Relaxed structures from a DFT study of Al(acac)3 adsorbed on bare Cu(111)

They can include metastable forms and reference structures, such as a clean host or a free molecule. Learned potentials proposed many of the starting structures, and made any amorphous part.

A slab (AlC15Cu108H21O6), relaxed in vdW-DF2 with the first 54 atoms held:
151
Lattice="13.7917 0 0 -6.8958 11.9439 0 0 0 31.629" pbc="T T F"
Cu 3.065 0 5.271
Cu 7.662 0 5.271
Cu 12.259 0 5.271
Cu 0.766 1.327 5.271
Cu 5.363 1.327 5.271
Cu 9.961 1.327 5.271
Cu -1.533 2.655 5.271
Cu 3.065 2.655 5.271
Cu 7.662 2.655 5.271
Cu 0.767 3.981 5.271
Cu 5.363 3.981 5.271
Cu 9.961 3.981 5.271
Cu -1.533 5.308 5.271
Cu 3.065 5.308 5.271
Cu 7.662 5.308 5.271
Cu -3.831 6.636 5.271
Cu 0.766 6.636 5.271
Cu 5.363 6.636 5.271
Cu -1.533 7.963 5.271
Cu 3.065 7.963 5.271
Cu 7.662 7.963 5.271
Cu -3.831 9.289 5.271
Cu 0.767 9.289 5.271
Cu 5.363 9.289 5.271
Cu -6.13 10.617 5.271
Cu -1.533 10.617 5.271
Cu 3.065 10.617 5.271
Cu 1.533 0 7.439
Cu 6.13 0 7.439
Cu 10.726 0 7.439
Cu -0.766 1.327 7.439
Cu 3.831 1.327 7.439
Cu 8.428 1.327 7.439
Cu 1.533 2.655 7.439
Cu 6.13 2.655 7.439
Cu 10.726 2.655 7.439
Cu -0.766 3.981 7.439
Cu 3.831 3.981 7.439
Cu 8.428 3.981 7.439
Cu -3.065 5.308 7.439
Cu 1.533 5.308 7.439
Cu 6.13 5.308 7.439
Cu -0.767 6.636 7.439
Cu 3.831 6.636 7.439
Cu 8.428 6.636 7.439
Cu -3.065 7.963 7.439
Cu 1.533 7.963 7.439
Cu 6.13 7.963 7.439
Cu -5.363 9.289 7.439
Cu -0.767 9.289 7.439
Cu 3.831 9.289 7.439
Cu -3.065 10.617 7.439
Cu 1.533 10.617 7.439
Cu 6.13 10.617 7.439
Cu 2.281 1.298 9.593
Cu 6.876 1.299 9.586
Cu 11.478 1.299 9.593
Cu -0.016 2.624 9.593
Cu 4.576 2.623 9.588
Cu 9.179 2.625 9.59
Cu 6.876 3.949 9.58
Cu 2.281 3.952 9.592
Cu 11.48 3.95 9.593
Cu -0.018 5.273 9.588
Cu 4.58 5.279 9.585
Cu 9.186 5.28 9.586
Cu -2.312 6.604 9.595
Cu 2.283 6.605 9.586
Cu 6.88 6.612 9.583
Cu -0.02 7.93 9.587
Cu 4.584 7.938 9.582
Cu 9.182 7.934 9.595
Cu -2.316 9.261 9.594
Cu 2.286 9.262 9.581
Cu 6.881 9.267 9.589
Cu -4.614 10.588 9.594
Cu -0.021 10.593 9.583
Cu 4.584 10.592 9.588
Cu -2.319 11.916 9.591
Cu 2.282 11.918 9.588
Cu 6.88 11.917 9.592
Cu 7.637 2.608 11.743
Cu 5.335 3.937 11.74
Cu 7.639 5.26 11.702
Cu 0.742 6.581 11.733
Cu 5.335 6.596 11.735
Cu 3.045 7.917 11.735
Cu 7.639 7.931 11.742
Cu 0.74 9.253 11.704
Cu 3.044 10.576 11.743
Cu 0.741 11.904 11.745
Cu 0.742 1.284 11.76
Cu 5.337 1.285 11.753
Cu 9.938 1.284 11.754
Cu 3.039 2.611 11.757
Cu 12.238 2.609 11.761
Cu 0.743 3.934 11.759
Cu 9.941 3.934 11.75
Cu -1.554 5.261 11.761
Cu 3.042 5.265 11.753
Cu 9.942 6.591 11.756
Cu -1.563 7.919 11.756
Cu 5.338 9.248 11.752
Cu -3.857 9.251 11.76
Cu -1.561 10.578 11.751
Cu 7.636 10.579 11.756
Cu -3.858 11.902 11.76
Cu 5.34 11.901 11.757
H 7.866 5.145 14.285
H 0.5 9.197 14.265
H 6.528 6.244 14.734
H 1.806 8.071 14.743
C 7.496 5.845 15.038
C 0.852 8.51 15.038
C 8.52 6.924 15.306
C -0.203 7.474 15.349
H 7.093 8.528 15.313
H -4.585 11.263 15.323
O 9.749 6.532 15.373
O -1.424 7.896 15.372
H 1.185 5.84 15.468
C 8.119 8.255 15.514
H -0.993 3.166 15.639
C 0.164 6.15 15.644
H -6.254 10.836 15.752
H 1.005 9.105 15.946
H 7.369 5.276 15.966
C -4.786 9.246 15.988
C -5.207 10.701 16.026
H 0.683 3.579 16.058
C -0.747 5.215 16.179
C -0.362 3.756 16.313
O -3.596 8.991 16.407
O -1.93 5.526 16.579
Al -2.756 7.261 16.581
H -5.027 11.114 17.021
H -0.561 3.409 17.329
O 9.803 6.718 17.972
O -1.585 7.942 17.963
C -3.989 6.985 19.231
C -1.792 8.103 19.222
H 7.688 6.932 19.561
H -0.538 9.801 19.567
H 0.254 8.254 19.839
H 8.51 5.414 19.899
C -2.953 7.671 19.888
C 8.59 6.499 20.001
C -0.681 8.801 19.983
H -3.04 7.851 20.949
H -0.894 8.881 21.048
H 8.637 6.76 21.057

The free adsorbate (AlC15H21O6), relaxed in rev-vdW-DF2:
43
AlC15H21O6
Al 0.009 0.039 -0.069
C -1.032 0.34 -4.133
C -0.405 0.728 -2.822
O -0.598 -0.087 -1.856
C 0.332 1.917 -2.715
C 0.941 2.331 -1.52
C 1.721 3.616 -1.471
O 0.886 1.677 -0.422
H -0.658 -0.65 -4.435
H -0.828 1.065 -4.929
H -2.119 0.242 -3.997
H 0.438 2.545 -3.597
H 1.291 4.271 -0.699
H 2.755 3.397 -1.165
H 1.729 4.141 -2.433
C 0.731 0.412 4.062
C -0.001 0.557 2.755
O 0.62 0.126 1.724
C -1.277 1.14 2.72
C -1.997 1.327 1.529
C -3.348 1.988 1.556
O -1.58 0.969 0.375
H 1.689 0.949 3.999
H 0.154 0.792 4.912
H 0.97 -0.649 4.226
H -1.72 1.48 3.654
H -3.646 2.297 2.564
H -3.337 2.864 0.891
H -4.096 1.289 1.152
C -1.339 -3.85 0.813
C -0.389 -2.77 0.374
O -0.88 -1.59 0.324
C 0.938 -3.085 0.045
C 1.862 -2.126 -0.401
C 3.26 -2.536 -0.773
O 1.599 -0.881 -0.526
H -2.2 -3.872 0.129
H -0.868 -4.84 0.84
H -1.73 -3.603 1.812
H 1.26 -4.122 0.117
H 3.424 -3.615 -0.674
H 3.973 -1.998 -0.13
H 3.467 -2.225 -1.808

The free adsorbate (AlC15H21O6), relaxed in vdW-DF2:
43
AlC15H21O6
Al 0.009 0.039 -0.07
C -1.042 0.353 -4.167
C -0.409 0.742 -2.846
O -0.603 -0.081 -1.876
C 0.334 1.932 -2.735
C 0.949 2.349 -1.54
C 1.736 3.643 -1.492
O 0.896 1.693 -0.434
H -0.668 -0.628 -4.471
H -0.84 1.077 -4.955
H -2.122 0.258 -4.032
H 0.438 2.556 -3.611
H 1.309 4.297 -0.728
H 2.764 3.426 -1.192
H 1.742 4.162 -2.45
C 0.732 0.424 4.097
C -0.004 0.57 2.78
O 0.622 0.133 1.745
C -1.284 1.155 2.74
C -2.012 1.337 1.549
C -3.376 1.999 1.577
O -1.597 0.975 0.387
H 1.684 0.957 4.037
H 0.158 0.804 4.94
H 0.965 -0.631 4.263
H -1.723 1.493 3.667
H -3.669 2.307 2.579
H -3.367 2.87 0.918
H -4.118 1.303 1.18
C -1.345 -3.888 0.813
C -0.388 -2.798 0.37
O -0.883 -1.612 0.323
C 0.944 -3.11 0.039
C 1.875 -2.151 -0.401
C 3.287 -2.564 -0.77
O 1.616 -0.897 -0.524
H -2.2 -3.912 0.133
H -0.875 -4.87 0.838
H -1.731 -3.645 1.806
H 1.263 -4.14 0.11
H 3.446 -3.636 -0.671
H 3.993 -2.032 -0.128
H 3.494 -2.259 -1.798
